Relaxed structures: P63/mmc AlTi4N3(0001) on Fm-3m Au(111)

1 cell of AlTi4N3(0001) on 1 of Au(111), with [2-1-10] along [10-1]; the film is strained by −2.4% and −2.4% in the plane and +1.6% along its normal. The learned potential PET-MAD placed the film on the substrate, for up to three pairs of terminations. DFT then relaxed up to 6 Å on each side of the interface, with the rest of the substrate held and the rest of the film rigid, and the same atoms of each slab alone.

The interface (1 Al, 5 Au, 3 N and 4 Ti atoms), relaxed in r2SCAN+rVV10:
13
Lattice="2.9074 0 0 -1.4537 2.5178 0 0 0 34.56" pbc="T T F"
Au 0.001 1.676 6.616
Au 1.454 2.514 9.044
Au 1.454 0.839 11.415
Au 0.012 1.672 13.774
Au -1.427 2.501 16.171
Ti 1.481 0.821 18.397
N 0.026 1.661 19.541
Ti -1.429 2.501 20.77
N 1.475 0.824 22.048
Ti 0.019 1.664 23.306
N -1.432 2.504 24.524
Ti 1.475 0.824 25.703
Al 0.02 1.66 27.942

The strained slab of P63/mmc AlTi4N3(0001) alone (1 Al, 3 N and 4 Ti atoms), relaxed in r2SCAN+rVV10:
8
Lattice="2.9074 0 0 -1.4537 2.5178 0 0 0 23.04" pbc="T T F"
Ti 1.459 0.833 6.766
N 0.007 1.672 7.911
Ti -1.444 2.509 9.135
N 1.458 0.834 10.418
Ti 0.005 1.672 11.676
N -1.446 2.512 12.893
Ti 1.461 0.832 14.072
Al 0.006 1.668 16.312
